Relaxed surfaces of Zr6AlTe (Cmcm)

Miller indices refer to the conventional cell with roughly a = 4.3 Å, b = 37.9 Å, c = 4.3 Å. A slab's termination, or an adsorbate's site, needn't be the most stable one. Unless it was free, the lattice is the bulk crystal's, which may come from another functional.

A (171) slab (8 Al, 8 Te and 48 Zr atoms), relaxed in r2SCAN with the first 32 atoms held:
64
Lattice="6.0306 0 0 -2.0511 22.0163 0 0 0 24.5594" pbc="T T F"
Te 4.306 16.002 10.144
Zr 2.876 13.342 10.408
Zr -0.139 13.408 10.444
Zr 1.291 16.438 10.381
Al 1.446 10.679 10.671
Zr 4.462 10.667 10.665
Zr 3.032 7.864 10.851
Zr 0.016 7.997 10.924
Zr 1.602 4.977 10.992
Zr 4.617 5.11 11.064
Al 0.172 2.295 11.244
Zr 3.187 2.307 11.251
Zr -1.724 18.552 11.534
Zr -0.294 21.582 11.471
Zr 2.721 21.649 11.508
Te 1.291 18.988 11.772
Te 1.446 14.561 12.788
Zr 4.462 14.997 13.025
Zr 0.016 11.9 13.052
Zr 3.032 11.967 13.088
Zr 1.602 9.226 13.309
Al 4.617 9.238 13.315
Zr 0.172 6.422 13.495
Zr 4.772 3.535 13.636
Zr 3.187 6.556 13.568
Zr 1.757 3.669 13.708
Zr 0.327 0.865 13.895
Al 3.342 0.853 13.888
Zr 2.876 20.141 14.115
Zr 1.446 17.111 14.178
Zr -0.139 20.207 14.151
Te -1.569 17.546 14.416
Te 0.828 17.463 7.465
Zr -0.615 14.854 7.765
Al 4.28 12.185 8.023
Zr 2.437 14.939 7.952
Zr 1.256 12.133 8.102
Zr 3.726 17.781 8.119
Zr -0.101 9.454 8.315
Zr 2.805 9.511 8.301
Zr 1.428 6.587 8.533
Zr 4.483 6.571 8.49
Zr 0.063 3.704 8.634
Al 3.107 3.799 8.589
Zr 4.63 1.115 8.935
Zr 1.624 1.181 8.947
Te -1.862 20.513 8.983
Zr 1.197 19.896 9.102
Zr 1.54 13.653 15.457
Zr 0.158 10.418 15.624
Zr 3.164 10.351 15.612
Te 4.599 13.036 15.576
Zr 4.725 7.829 15.925
Zr 3.36 4.945 16.026
Al 1.682 7.733 15.97
Zr 0.305 4.962 16.069
Zr 4.889 2.079 16.245
Zr 1.983 2.022 16.258
Zr -0.988 15.768 16.44
Al -1.543 21.364 16.537
Zr 1.481 21.416 16.457
Zr 0.3 18.61 16.607
Zr 3.352 18.695 16.794
Te 1.909 16.086 17.095

A (171) slab (8 Al, 8 Te and 48 Zr atoms), relaxed in r2SCAN:
64
Lattice="6.0306 0 0 -2.0511 22.0163 0 0 0 25.5075" pbc="T T F"
Zr 1.496 5.166 7.582
Zr 4.518 4.848 7.749
Zr 3.312 2.198 7.819
Al 0.27 2.336 7.857
Zr 2.746 21.717 8.192
Te 1.278 19.009 8.255
Zr -0.307 21.65 8.302
Zr 4.233 18.716 8.611
Te 1.13 14.653 9.088
Zr -0.296 12.089 9.51
Zr 1.549 9.213 9.55
Al 4.554 9.373 9.62
Zr 2.741 12.08 9.606
Zr 3.067 6.599 9.791
Zr 0.061 6.438 9.879
Zr 4.03 14.931 9.964
Zr 1.927 3.66 10.117
Zr 4.882 3.487 10.296
Al 3.385 0.862 10.505
Zr 0.373 0.856 10.593
Zr 1.712 17.149 10.607
Zr 2.953 20.19 10.768
Zr -0.048 20.214 10.893
Te -1.41 17.492 11.211
Zr 1.6 13.691 11.907
Zr 3.156 10.403 12.036
Zr 0.175 10.463 11.981
Te 4.594 13.037 12.053
Al 1.675 7.794 12.212
Zr 4.702 7.774 12.268
Zr 3.343 5.088 12.476
Zr 0.338 5.063 12.64
Zr 1.901 2.144 12.868
Zr 4.927 2.12 13.031
Zr 1.517 21.45 13.239
Al -1.487 21.43 13.296
Te 1.625 16.187 13.454
Zr 0.013 18.761 13.527
Zr 3.063 18.821 13.472
Zr -1.412 15.533 13.6
Te 1.598 11.732 14.296
Zr 0.236 9.011 14.614
Zr 3.265 9.035 14.739
Zr 1.866 6.352 14.915
Zr 4.506 12.076 14.9
Al 4.884 6.346 15.003
Zr 3.387 3.721 15.211
Zr 0.312 3.548 15.391
Zr 2.189 14.293 15.543
Zr 2.178 0.77 15.628
Zr 5.203 0.609 15.717
Zr 3.477 17.144 15.902
Al 1.665 19.851 15.888
Zr 0.484 17.135 15.997
Zr -1.361 20.012 15.957
Te -0.942 14.571 16.42
Zr 1.985 10.509 16.897
Zr 0.495 7.574 17.206
Zr 3.473 7.507 17.315
Te 4.941 10.215 17.253
Al 1.969 4.872 17.651
Zr 4.958 5.01 17.688
Zr 3.752 2.36 17.758
Zr 0.742 2.041 17.926

A (151) slab (8 Al, 8 Te and 48 Zr atoms), relaxed in r2SCAN with the first 26 atoms held:
64
Lattice="6.0306 0 0 1.1195 20.7439 0 0 0 25.7194" pbc="T T F"
Zr 1.602 3.424 10.814
Zr 4.617 3.566 10.869
Al 0.172 0.796 11.406
Zr 3.187 0.809 11.411
Te 1.446 13.159 11.373
Zr 4.462 13.622 11.553
Zr 3.032 10.624 12.002
Zr 6.047 10.554 11.974
Zr 2.876 18.862 11.979
Zr 5.892 18.933 12.006
Zr 1.446 15.865 12.427
Zr 1.602 7.934 12.57
Al 4.617 7.947 12.575
Te 4.462 16.328 12.607
Zr 6.202 5.177 13.112
Zr 3.187 5.319 13.167
Zr 4.772 2.331 13.62
Zr 1.757 2.473 13.675
Te 4.617 12.066 14.179
Al 4.462 20.447 14.212
Zr 1.446 20.46 14.217
Zr 1.602 12.529 14.359
Zr 3.187 9.461 14.78
Zr 6.202 9.531 14.808
Zr 3.032 17.84 14.812
Zr 6.047 17.77 14.785
Zr 5.934 7.423 7.617
Zr 2.87 7.481 7.634
Zr 4.464 4.715 8.092
Zr 1.444 4.786 8.061
Te 4.052 14.265 8.538
Al 3.106 1.96 8.573
Zr 6.091 1.858 8.664
Zr 0.932 14.651 9.113
Zr 2.635 11.693 9.156
Zr 5.668 11.814 9.277
Zr 2.745 20.145 9.269
Zr 5.755 20.072 9.265
Te 1.316 17.481 9.642
Al 1.416 9.068 9.72
Zr 4.422 9.039 9.819
Zr 4.374 16.898 9.839
Zr 3.042 6.321 10.329
Zr 6.063 6.427 10.377
Te 1.65 15.273 15.236
Zr 4.784 6.825 15.322
Al 1.76 6.825 15.374
Zr 4.708 14.681 15.481
Zr 3.313 4.118 15.966
Zr 0.335 4.193 16.005
Zr 1.916 1.138 16.415
Zr 4.845 1.16 16.457
Zr 4.875 11.548 16.951
Al 1.524 19.227 17.036
Zr 4.559 19.343 16.956
Te 1.779 10.889 17.153
Zr 6.375 8.227 17.544
Zr 3.333 8.258 17.529
Zr 6.092 16.531 17.508
Zr 3.012 16.561 17.52
Zr 1.332 13.732 17.559
Zr 1.831 5.722 18.042
Al 4.832 5.766 18.08
Te 4.468 14.094 18.415

A (121) slab (14 Al, 14 Te and 84 Zr atoms), relaxed in r2SCAN:
112
Lattice="6.0306 0 0 -0.3105 39.1255 0 0 0 25.1299" pbc="T T F"
Zr 2.504 25.956 7.578
Te 2.173 8.31 7.732
Zr 3.849 18.735 7.825
Zr 0.628 36.197 7.794
Al 3.613 36.173 7.767
Zr 0.789 18.814 7.861
Zr 5.685 25.963 7.879
Te 5.581 11.808 8.154
Zr 3.979 1.618 8.42
Zr 0.823 1.692 8.499
Zr 5.069 8.888 8.463
Zr 0.804 23.366 8.486
Al 3.8 23.546 8.543
Zr 2.705 11.082 8.663
Zr 2.345 16.191 8.835
Al 5.351 16.327 8.813
Zr 2.099 33.829 8.809
Zr 5.141 33.87 8.783
Zr 0.714 6.096 9.112
Zr 3.746 6.148 9.186
Te 3.809 27.911 9.374
Zr 5.296 20.897 9.509
Zr 2.068 38.199 9.504
Zr 5.144 38.163 9.476
Zr 2.269 20.898 9.599
Te 0.576 31.278 9.635
Zr 0.851 28.345 9.728
Zr 3.868 13.694 9.988
Zr 0.87 13.817 9.957
Zr 3.533 30.775 10.006
Al 5.401 3.604 10.236
Zr 2.394 3.582 10.317
Zr 2.156 25.433 10.433
Zr 5.198 25.317 10.548
Al 0.592 35.66 10.647
Zr 2.428 8.462 10.718
Zr 0.796 18.196 10.737
Zr 3.758 18.256 10.678
Zr 3.6 35.671 10.686
Zr 5.02 10.852 10.954
Te 5.421 7.918 11.121
Zr 0.889 1.148 11.445
Zr 3.929 1.211 11.362
Te 2.071 11.322 11.418
Al 0.724 22.879 11.452
Zr 3.716 22.876 11.497
Zr 2.1 33.126 11.741
Zr 5.135 33.171 11.674
Al 2.258 15.731 11.796
Zr 5.261 15.728 11.761
Zr 4.005 5.442 12.108
Zr 0.976 5.493 12.098
Te 0.589 27.243 12.325
Zr 3.558 27.785 12.517
Zr 2.085 37.629 12.537
Zr 2.205 20.364 12.593
Zr 5.217 20.362 12.555
Zr 0.732 30.208 12.613
Zr 5.103 37.631 12.575
Te 3.701 30.75 12.805
Zr 0.596 13.425 13.021
Zr 3.624 13.375 13.032
Al 2.343 3.137 13.334
Zr 5.37 3.139 13.369
Zr 2.19 24.867 13.389
Zr 5.186 24.822 13.456
Zr 0.574 35.117 13.633
Te 2.529 7.545 13.712
Zr 3.712 17.719 13.685
Al 3.566 35.114 13.678
Zr 0.671 17.657 13.768
Te 5.211 10.95 14.009
Zr 5.611 8.015 14.176
Zr 3.805 0.671 14.393
Zr 2.172 10.405 14.412
Zr 0.69 22.322 14.444
Zr 0.843 0.611 14.452
Al 3.698 22.333 14.483
Zr 5.123 32.676 14.582
Zr 2.134 32.56 14.697
Zr 2.206 15.285 14.813
Al 5.23 15.263 14.894
Zr 0.733 5.173 15.142
Zr 0.757 27.218 15.124
Zr 3.731 5.05 15.173
Zr 3.439 29.648 15.402
Te 3.714 26.715 15.495
Zr 2.021 37.095 15.531
Zr 2.222 19.793 15.626
Zr 5.024 37.096 15.621
Zr 5.177 19.83 15.654
Te 0.481 30.082 15.756
Zr 0.854 12.72 15.944
Zr 3.887 12.771 16.018
Al 5.28 2.54 16.317
Zr 2.256 2.677 16.295
Zr 5.18 24.123 16.347
Zr 2.191 24.164 16.321
Zr 1.895 7.786 16.467
Zr 3.778 17.175 16.631
Al 0.49 34.447 16.587
Zr 3.486 34.627 16.644
Zr 5.562 9.979 16.667
Zr 0.621 17.249 16.709
Te 5.05 7.06 16.976
Zr 0.752 0.132 17.305
Zr 3.812 0.053 17.268
Zr 3.662 21.796 17.335
Zr 4.636 32.029 17.251
Te 2.428 10.557 17.398
Al 0.677 21.82 17.363
Zr 1.786 32.037 17.552

A (151) slab (8 Al, 8 Te and 48 Zr atoms), relaxed in r2SCAN with the first 28 atoms held:
64
Lattice="6.0306 0 0 1.1195 20.7439 0 0 0 25.7717" pbc="T T F"
Te 1.757 10.973 10.866
Al 1.602 19.354 10.898
Zr 4.617 19.367 10.903
Zr 4.772 11.436 11.046
Zr 3.342 8.439 11.494
Zr 6.357 8.368 11.467
Zr 3.187 16.677 11.471
Zr 6.202 16.747 11.499
Zr 1.757 13.679 11.92
Zr 1.912 5.748 12.062
Al 4.927 5.761 12.067
Te 4.772 14.142 12.1
Zr 0.482 2.991 12.605
Zr 3.497 3.133 12.66
Zr 5.083 0.146 13.112
Zr 2.067 0.287 13.167
Te 4.927 9.88 13.672
Zr 1.757 18.274 13.709
Al 4.772 18.262 13.704
Zr 1.912 10.343 13.852
Zr 0.482 7.346 14.3
Zr 3.497 7.275 14.273
Zr 6.357 15.584 14.277
Zr 3.342 15.654 14.305
Zr 4.927 12.587 14.726
Al 2.067 4.668 14.873
Zr 5.083 4.655 14.868
Te 1.912 13.049 14.906
Zr 4.714 2.613 7.646
Zr 1.68 2.433 7.785
Te 4.336 12.075 8.022
Zr 1.531 20.469 8.142
Al 4.556 20.583 8.091
Zr 1.207 12.475 8.625
Zr 2.893 9.531 8.665
Zr 3.059 17.976 8.745
Zr 5.921 9.611 8.816
Zr 6.061 17.915 8.754
Te 1.613 15.304 9.148
Zr 4.724 6.817 9.211
Al 1.725 6.927 9.232
Zr 4.669 14.703 9.337
Zr 3.268 4.134 9.77
Zr 0.24 4.242 9.802
Zr 5.053 1.388 10.327
Zr 1.977 1.231 10.381
Zr 3.527 1.89 15.445
Zr 0.573 2.048 15.39
Zr 3.429 19.78 15.97
Zr 6.432 19.888 16.002
Zr 5.031 9.32 16.435
Al 1.944 17.096 16.539
Te 2.056 8.718 16.624
Zr 4.976 17.205 16.561
Zr 0.61 6.046 17.027
Zr 3.639 6.107 17.018
Zr 3.778 14.412 16.955
Zr 2.462 11.548 17.146
Zr 6.807 14.491 17.107
Zr 2.138 3.553 17.629
Al 5.143 3.439 17.68
Te 5.364 11.947 17.75
Zr 0.869 0.846 17.987
Zr 3.866 0.665 18.126
